Relaxed structures from a DFT study of SiPh(OMe)3 adsorbed on bare Mo(110)

They can include metastable forms and reference structures, such as a clean host or a free molecule. Learned potentials proposed many of the starting structures, and made any amorphous part.

A slab (C9H14Mo88O3Si), relaxed in r2SCAN+rVV10 with the first 44 atoms held:
115
Lattice="12.9631 0 0 -6.1003 11.8623 0 0 0 31" pbc="T T F"
Mo 6.482 0 5
Mo 9.15 0.539 5
Mo 11.819 1.078 5
Mo 1.525 1.618 5
Mo 4.194 2.157 5
Mo 6.863 2.696 5
Mo 9.532 3.235 5
Mo -0.762 3.774 5
Mo 1.906 4.314 5
Mo 4.575 4.853 5
Mo 7.244 5.392 5
Mo -3.05 5.931 5
Mo -0.381 6.47 5
Mo 2.288 7.01 5
Mo 4.957 7.549 5
Mo 7.625 8.088 5
Mo -2.669 8.627 5
Mo 0 9.166 5
Mo 2.669 9.706 5
Mo 5.338 10.245 5
Mo -4.957 10.784 5
Mo -2.288 11.323 5
Mo 0 0 7.223
Mo 2.669 0.539 7.223
Mo 5.338 1.078 7.223
Mo 8.007 1.618 7.223
Mo 10.676 2.157 7.223
Mo 0.381 2.696 7.223
Mo 3.05 3.235 7.223
Mo 5.719 3.774 7.223
Mo 8.388 4.314 7.223
Mo -1.906 4.853 7.223
Mo 0.763 5.392 7.223
Mo 3.431 5.931 7.223
Mo 6.1 6.47 7.223
Mo 8.769 7.01 7.223
Mo -1.525 7.549 7.223
Mo 1.144 8.088 7.223
Mo 3.813 8.627 7.223
Mo 6.482 9.166 7.223
Mo -3.813 9.706 7.223
Mo -1.144 10.245 7.223
Mo 1.525 10.784 7.223
Mo 4.194 11.323 7.223
Mo 9.143 0.545 9.442
Mo 1.523 1.618 9.439
Mo -0.762 3.773 9.444
Mo 7.624 8.081 9.44
Mo 5.329 10.24 9.444
Mo 11.815 1.073 9.465
Mo 4.194 2.152 9.462
Mo 6.861 2.695 9.469
Mo 9.536 3.236 9.466
Mo 1.914 4.322 9.457
Mo 4.572 4.846 9.455
Mo 7.235 5.389 9.47
Mo 9.905 5.93 9.457
Mo -0.374 6.479 9.462
Mo 2.307 7.023 9.483
Mo 4.962 7.539 9.466
Mo -2.675 8.629 9.462
Mo -0.002 9.161 9.451
Mo 2.661 9.71 9.465
Mo -4.965 10.778 9.467
Mo -2.285 11.32 9.457
Mo 0.383 11.854 9.469
Mo 0.046 0.044 11.609
Mo 2.67 0.531 11.608
Mo 5.341 1.076 11.598
Mo 8.013 1.626 11.585
Mo 10.68 2.184 11.585
Mo 0.372 2.685 11.602
Mo 3.05 3.2 11.573
Mo 5.73 3.757 11.601
Mo 8.388 4.321 11.6
Mo -1.914 4.859 11.611
Mo 0.727 5.357 11.556
Mo 6.09 6.449 11.578
Mo 8.769 7.01 11.583
Mo -1.548 7.541 11.575
Mo -3.791 9.71 11.582
Mo -1.152 10.258 11.598
Mo 1.506 10.775 11.573
Mo 3.405 5.884 11.695
Mo 1.101 8.06 11.698
Mo 3.788 8.602 11.709
Mo 6.477 9.173 11.679
Mo 4.199 11.325 11.673
C 5.894 10.83 13.629
C 5.345 8.425 13.764
C 3.523 10.143 13.758
C 4.502 11.188 13.847
C 3.913 8.732 13.874
C 6.331 9.462 13.852
H 6.628 11.608 13.9
O 3.214 5.973 13.96
O 1.217 7.886 13.954
H 5.651 7.427 14.086
H 2.508 10.392 14.077
H 10.35 0.267 14.321
H 7.285 9.265 14.325
H -0.668 7.184 14.425
H 2.538 4.104 14.531
Si 2.755 7.486 14.466
H 4.304 4.342 14.581
H -0.393 8.924 14.713
C 3.338 4.798 14.798
C 0.043 7.928 14.795
H 3.267 5.09 15.844
H 0.322 7.699 15.823
O 2.673 7.329 16.093
H 3.664 9.08 16.641
C 2.863 8.421 16.986
H 1.943 9.007 17.085
H 3.128 8.016 17.962

A slab (C9H14Mo88O3Si), relaxed in r2SCAN+rVV10 with the first 44 atoms held:
115
Lattice="12.9631 0 0 -6.1003 11.8623 0 0 0 31" pbc="T T F"
Mo 6.482 0 5
Mo 9.15 0.539 5
Mo 11.819 1.078 5
Mo 1.525 1.618 5
Mo 4.194 2.157 5
Mo 6.863 2.696 5
Mo 9.532 3.235 5
Mo -0.762 3.774 5
Mo 1.906 4.314 5
Mo 4.575 4.853 5
Mo 7.244 5.392 5
Mo -3.05 5.931 5
Mo -0.381 6.47 5
Mo 2.288 7.01 5
Mo 4.957 7.549 5
Mo 7.625 8.088 5
Mo -2.669 8.627 5
Mo 0 9.166 5
Mo 2.669 9.706 5
Mo 5.338 10.245 5
Mo -4.957 10.784 5
Mo -2.288 11.323 5
Mo 0 0 7.223
Mo 2.669 0.539 7.223
Mo 5.338 1.078 7.223
Mo 8.007 1.618 7.223
Mo 10.676 2.157 7.223
Mo 0.381 2.696 7.223
Mo 3.05 3.235 7.223
Mo 5.719 3.774 7.223
Mo 8.388 4.314 7.223
Mo -1.906 4.853 7.223
Mo 0.763 5.392 7.223
Mo 3.431 5.931 7.223
Mo 6.1 6.47 7.223
Mo 8.769 7.01 7.223
Mo -1.525 7.549 7.223
Mo 1.144 8.088 7.223
Mo 3.813 8.627 7.223
Mo 6.482 9.166 7.223
Mo -3.813 9.706 7.223
Mo -1.144 10.245 7.223
Mo 1.525 10.784 7.223
Mo 4.194 11.323 7.223
Mo 6.869 2.689 9.444
Mo -0.765 3.786 9.446
Mo -0.394 6.48 9.432
Mo 2.272 7.01 9.449
Mo -4.961 10.785 9.449
Mo 9.151 0.53 9.457
Mo 11.83 1.093 9.472
Mo 1.544 1.617 9.457
Mo 4.213 2.16 9.459
Mo 9.526 3.235 9.461
Mo 1.896 4.317 9.45
Mo 4.569 4.844 9.493
Mo 7.227 5.38 9.47
Mo 9.913 5.928 9.464
Mo 4.944 7.547 9.451
Mo 7.619 8.077 9.457
Mo -2.668 8.63 9.461
Mo 0 9.168 9.47
Mo 2.674 9.705 9.459
Mo 5.339 10.244 9.452
Mo -2.298 11.318 9.465
Mo 0.378 11.859 9.467
Mo 2.644 0.492 11.603
Mo 5.348 1.062 11.558
Mo 8.023 1.593 11.589
Mo 10.656 2.148 11.589
Mo 8.412 4.308 11.571
Mo -1.914 4.838 11.594
Mo 0.755 5.375 11.606
Mo 8.786 7.012 11.577
Mo -1.518 7.555 11.567
Mo 1.166 8.084 11.586
Mo 3.794 8.638 11.596
Mo 6.485 9.191 11.58
Mo -3.811 9.702 11.591
Mo -1.142 10.237 11.614
Mo 1.528 10.785 11.601
Mo 4.182 11.315 11.611
Mo 6.836 11.841 11.58
Mo 3.024 3.202 11.659
Mo 5.779 3.75 11.699
Mo 3.498 5.93 11.676
Mo 6.076 6.517 11.688
Mo 0.355 2.684 11.757
C 2.941 4.64 13.572
C 1.603 5.228 13.749
C 1.909 2.384 13.834
C 3.073 3.216 13.839
C 0.583 2.935 13.936
O 5.646 4.16 13.86
C 0.454 4.377 13.853
Si 4.7 5.618 13.922
O 6.182 6.612 13.868
H 2.041 1.345 14.142
H 3.999 2.788 14.194
H -0.463 4.809 14.246
H 1.53 6.218 14.189
H 7.251 8.311 14.271
H -0.192 2.362 14.43
H 7.586 4.489 14.532
H 5.481 8.487 14.46
C 6.337 7.817 14.617
H 6.926 2.846 14.773
C 6.697 3.911 14.805
O 4.441 6.026 15.499
H 6.415 7.576 15.677
H 6.362 4.205 15.801
H 3.006 4.658 16.159
C 3.418 5.642 16.397
H 2.607 6.373 16.387
H 3.848 5.612 17.4

A slab (C9H14Mo88O3Si), relaxed in r2SCAN+rVV10 with the first 44 atoms held:
115
Lattice="12.9631 0 0 -6.1003 11.8623 0 0 0 31" pbc="T T F"
Mo 6.482 0 5
Mo 9.15 0.539 5
Mo 11.819 1.078 5
Mo 1.525 1.618 5
Mo 4.194 2.157 5
Mo 6.863 2.696 5
Mo 9.532 3.235 5
Mo -0.762 3.774 5
Mo 1.906 4.314 5
Mo 4.575 4.853 5
Mo 7.244 5.392 5
Mo -3.05 5.931 5
Mo -0.381 6.47 5
Mo 2.288 7.01 5
Mo 4.957 7.549 5
Mo 7.625 8.088 5
Mo -2.669 8.627 5
Mo 0 9.166 5
Mo 2.669 9.706 5
Mo 5.338 10.245 5
Mo -4.957 10.784 5
Mo -2.288 11.323 5
Mo 0 0 7.223
Mo 2.669 0.539 7.223
Mo 5.338 1.078 7.223
Mo 8.007 1.618 7.223
Mo 10.676 2.157 7.223
Mo 0.381 2.696 7.223
Mo 3.05 3.235 7.223
Mo 5.719 3.774 7.223
Mo 8.388 4.314 7.223
Mo -1.906 4.853 7.223
Mo 0.763 5.392 7.223
Mo 3.431 5.931 7.223
Mo 6.1 6.47 7.223
Mo 8.769 7.01 7.223
Mo -1.525 7.549 7.223
Mo 1.144 8.088 7.223
Mo 3.813 8.627 7.223
Mo 6.482 9.166 7.223
Mo -3.813 9.706 7.223
Mo -1.144 10.245 7.223
Mo 1.525 10.784 7.223
Mo 4.194 11.323 7.223
Mo 9.15 0.551 9.45
Mo 9.545 3.221 9.447
Mo -0.378 6.474 9.447
Mo 4.956 7.571 9.42
Mo -0.009 9.157 9.449
Mo 2.652 9.725 9.443
Mo -2.294 11.322 9.45
Mo 11.823 1.084 9.466
Mo 1.524 1.622 9.458
Mo 4.196 2.156 9.458
Mo 6.864 2.695 9.466
Mo -0.763 3.775 9.459
Mo 1.916 4.313 9.459
Mo 4.586 4.861 9.494
Mo 7.268 5.374 9.45
Mo 9.909 5.926 9.465
Mo 2.308 7.021 9.484
Mo 7.617 8.052 9.464
Mo -2.689 8.622 9.46
Mo 5.311 10.251 9.458
Mo -4.972 10.785 9.463
Mo 0.374 11.861 9.46
Mo 1.479 10.775 11.543
Mo 0.03 0.021 11.635
Mo 2.661 0.543 11.6
Mo 5.333 1.088 11.605
Mo 7.998 1.595 11.567
Mo 10.706 2.139 11.584
Mo 0.377 2.69 11.608
Mo 3.042 3.228 11.619
Mo 5.66 3.764 11.614
Mo 8.424 4.259 11.618
Mo -1.884 4.845 11.572
Mo 0.763 5.391 11.606
Mo 3.349 5.917 11.645
Mo -1.509 7.541 11.598
Mo 1.09 8.085 11.597
Mo 6.484 9.221 11.649
Mo -3.789 9.724 11.586
Mo -1.158 10.255 11.597
Mo 4.188 11.357 11.603
Mo 6.104 6.431 11.679
Mo 8.822 7.057 11.682
Mo 3.775 8.643 11.76
C 5.643 7.769 13.292
C 4.236 7.635 13.716
C 4.212 10.075 13.664
O 8.114 4.283 13.775
Si 7.197 5.734 13.79
C 6.388 8.928 13.804
C 5.686 10.162 13.797
O 8.514 6.84 13.91
H 3.652 10.983 13.927
C 3.529 8.835 13.992
H 3.86 6.661 14.054
H 7.37 8.825 14.245
H 6.113 11.033 14.293
H 2.542 8.843 14.442
H 7.612 2.418 14.509
H -2.774 5.788 14.564
H 9.31 2.926 14.734
C 8.271 3.258 14.759
C -3.381 6.652 14.849
H -2.76 7.548 14.83
O 6.598 5.596 15.313
H 8.007 3.656 15.738
H 9.166 6.501 15.848
H 5.226 6.972 16.046
C 6.233 6.599 16.242
H 6.925 7.446 16.213
H 6.257 6.156 17.239

A slab (C9H14Mo88O3Si), relaxed in rev-vdW-DF2 with the first 44 atoms held:
115
Lattice="12.98 0 0 -6.1082 11.8777 0 0 0 31.0403" pbc="T T F"
Mo 6.49 0 5.006
Mo 9.162 0.54 5.006
Mo 11.834 1.079 5.006
Mo 1.527 1.62 5.006
Mo 4.199 2.16 5.006
Mo 6.872 2.7 5.006
Mo 9.544 3.239 5.006
Mo -0.763 3.779 5.006
Mo 1.909 4.32 5.006
Mo 4.581 4.859 5.006
Mo 7.253 5.399 5.006
Mo -3.054 5.939 5.006
Mo -0.382 6.478 5.006
Mo 2.291 7.019 5.006
Mo 4.963 7.559 5.006
Mo 7.635 8.098 5.006
Mo -2.673 8.638 5.006
Mo 0 9.178 5.006
Mo 2.673 9.719 5.006
Mo 5.345 10.258 5.006
Mo -4.963 10.798 5.006
Mo -2.291 11.338 5.006
Mo 0 0 7.232
Mo 2.672 0.54 7.232
Mo 5.345 1.079 7.232
Mo 8.017 1.62 7.232
Mo 10.69 2.16 7.232
Mo 0.381 2.7 7.232
Mo 3.054 3.239 7.232
Mo 5.726 3.779 7.232
Mo 8.399 4.32 7.232
Mo -1.909 4.859 7.232
Mo 0.764 5.399 7.232
Mo 3.435 5.939 7.232
Mo 6.108 6.478 7.232
Mo 8.78 7.019 7.232
Mo -1.527 7.559 7.232
Mo 1.145 8.098 7.232
Mo 3.818 8.638 7.232
Mo 6.49 9.178 7.232
Mo -3.818 9.719 7.232
Mo -1.146 10.258 7.232
Mo 1.527 10.798 7.232
Mo 4.199 11.338 7.232
Mo 1.524 1.62 9.449
Mo 9.157 0.543 9.453
Mo 11.829 1.074 9.476
Mo 4.2 2.155 9.472
Mo 6.87 2.698 9.478
Mo 9.549 3.24 9.478
Mo -0.762 3.778 9.455
Mo 1.919 4.328 9.468
Mo 4.576 4.854 9.467
Mo 7.243 5.396 9.482
Mo 9.918 5.937 9.467
Mo -0.373 6.489 9.472
Mo 2.311 7.034 9.495
Mo 4.967 7.551 9.478
Mo 7.632 8.093 9.452
Mo -2.68 8.641 9.472
Mo -0.001 9.172 9.463
Mo 2.666 9.721 9.477
Mo 5.337 10.252 9.453
Mo -4.972 10.792 9.478
Mo -2.288 11.335 9.467
Mo 0.384 11.869 9.481
Mo 0.047 0.047 11.62
Mo 2.674 0.53 11.62
Mo 5.347 1.077 11.61
Mo 8.023 1.63 11.599
Mo 10.691 2.188 11.597
Mo 0.371 2.69 11.616
Mo 3.054 3.203 11.583
Mo 5.738 3.759 11.615
Mo 8.398 4.326 11.614
Mo -1.917 4.867 11.624
Mo 0.729 5.365 11.567
Mo 6.101 6.454 11.591
Mo 8.78 7.018 11.598
Mo -1.55 7.554 11.585
Mo -3.795 9.72 11.594
Mo -1.153 10.27 11.613
Mo 1.505 10.791 11.585
Mo 3.413 5.895 11.71
Mo 1.106 8.073 11.713
Mo 3.795 8.617 11.719
Mo 6.483 9.182 11.685
Mo 4.204 11.337 11.68
C 5.915 10.867 13.65
C 5.367 8.455 13.795
C 3.538 10.176 13.787
C 3.932 8.763 13.896
C 6.355 9.496 13.873
C 4.519 11.225 13.868
H 6.655 11.653 13.919
O 3.236 5.985 13.983
O 1.22 7.91 13.977
H 5.677 7.45 14.118
H 2.515 10.428 14.103
H 10.372 0.299 14.336
H 7.32 9.298 14.341
H -0.628 7.082 14.458
Si 2.771 7.511 14.493
H 2.518 4.123 14.575
H 4.304 4.321 14.591
H -0.474 8.856 14.702
C 3.347 4.804 14.826
C 0.033 7.888 14.815
H 3.301 5.104 15.88
H 0.323 7.706 15.858
O 2.686 7.348 16.132
H 3.735 9.075 16.701
C 2.907 8.431 17.04
H 1.999 9.047 17.145
H 3.162 8.004 18.019

A slab (C9H14Mo88O3Si), relaxed in vdW-DF2 with the first 44 atoms held:
115
Lattice="13.3105 0 0 -6.2638 12.1802 0 0 0 31.8308" pbc="T T F"
Mo 6.656 0 5.134
Mo 9.395 0.553 5.134
Mo 12.136 1.107 5.134
Mo 1.566 1.661 5.134
Mo 4.306 2.215 5.134
Mo 7.047 2.768 5.134
Mo 9.787 3.322 5.134
Mo -0.782 3.875 5.134
Mo 1.957 4.43 5.134
Mo 4.698 4.983 5.134
Mo 7.438 5.536 5.134
Mo -3.132 6.09 5.134
Mo -0.391 6.643 5.134
Mo 2.349 7.198 5.134
Mo 5.09 7.751 5.134
Mo 7.829 8.305 5.134
Mo -2.741 8.858 5.134
Mo 0 9.412 5.134
Mo 2.74 9.966 5.134
Mo 5.481 10.52 5.134
Mo -5.09 11.073 5.134
Mo -2.349 11.626 5.134
Mo 0 0 7.417
Mo 2.74 0.553 7.417
Mo 5.481 1.107 7.417
Mo 8.222 1.661 7.417
Mo 10.962 2.215 7.417
Mo 0.391 2.768 7.417
Mo 3.132 3.322 7.417
Mo 5.872 3.875 7.417
Mo 8.613 4.43 7.417
Mo -1.957 4.983 7.417
Mo 0.783 5.536 7.417
Mo 3.523 6.09 7.417
Mo 6.264 6.643 7.417
Mo 9.004 7.198 7.417
Mo -1.566 7.751 7.417
Mo 1.175 8.305 7.417
Mo 3.915 8.858 7.417
Mo 6.656 9.412 7.417
Mo -3.915 9.966 7.417
Mo -1.175 10.52 7.417
Mo 1.566 11.073 7.417
Mo 4.306 11.626 7.417
Mo 9.394 0.558 9.698
Mo 12.13 1.101 9.721
Mo 1.561 1.658 9.695
Mo 4.304 2.21 9.716
Mo 7.045 2.767 9.721
Mo 9.793 3.322 9.721
Mo -0.782 3.875 9.698
Mo 1.967 4.438 9.713
Mo 4.689 4.979 9.712
Mo 7.429 5.534 9.725
Mo 10.171 6.089 9.711
Mo -0.381 6.654 9.717
Mo 2.369 7.213 9.745
Mo 5.094 7.747 9.724
Mo 7.828 8.303 9.697
Mo -2.746 8.86 9.714
Mo 0.002 9.403 9.708
Mo 2.738 9.97 9.724
Mo 5.474 10.514 9.711
Mo -5.1 11.066 9.722
Mo -2.346 11.624 9.71
Mo 0.393 12.171 9.723
Mo 0.044 0.043 11.916
Mo 2.737 0.543 11.916
Mo 5.479 1.109 11.907
Mo 8.219 1.676 11.898
Mo 10.961 2.243 11.886
Mo 0.38 2.757 11.911
Mo 3.132 3.288 11.878
Mo 5.884 3.852 11.914
Mo 8.617 4.431 11.909
Mo -1.961 4.991 11.921
Mo 0.752 5.505 11.865
Mo 6.273 6.603 11.868
Mo 9.012 7.19 11.897
Mo -1.586 7.747 11.879
Mo -3.89 9.964 11.883
Mo -1.187 10.534 11.909
Mo 1.527 11.083 11.865
Mo 3.502 6.048 12.008
Mo 1.138 8.282 12.012
Mo 3.896 8.84 11.993
Mo 6.658 9.406 11.989
Mo 4.3 11.633 11.985
C 6.063 11.143 14.183
C 5.508 8.726 14.279
C 4.065 9.015 14.283
C 6.481 9.763 14.323
C 3.685 10.436 14.268
C 4.659 11.474 14.317
O 3.358 6.234 14.424
O 1.346 8.159 14.42
H 6.787 11.915 14.446
H 2.664 10.691 14.537
H 5.824 7.725 14.555
H 10.638 0.276 14.671
H 7.479 9.542 14.678
Si 2.906 7.769 14.947
H 4.263 4.445 14.963
H -0.448 7.234 14.985
H 2.489 4.465 15.148
H -0.425 9.015 15.091
C 3.409 5.034 15.29
C 0.142 8.104 15.275
H 3.519 5.343 16.327
H 0.438 8.031 16.32
O 2.865 7.643 16.602
H 3.966 9.328 17.222
C 3.083 8.754 17.513
H 2.213 9.416 17.529
H 3.234 8.333 18.505
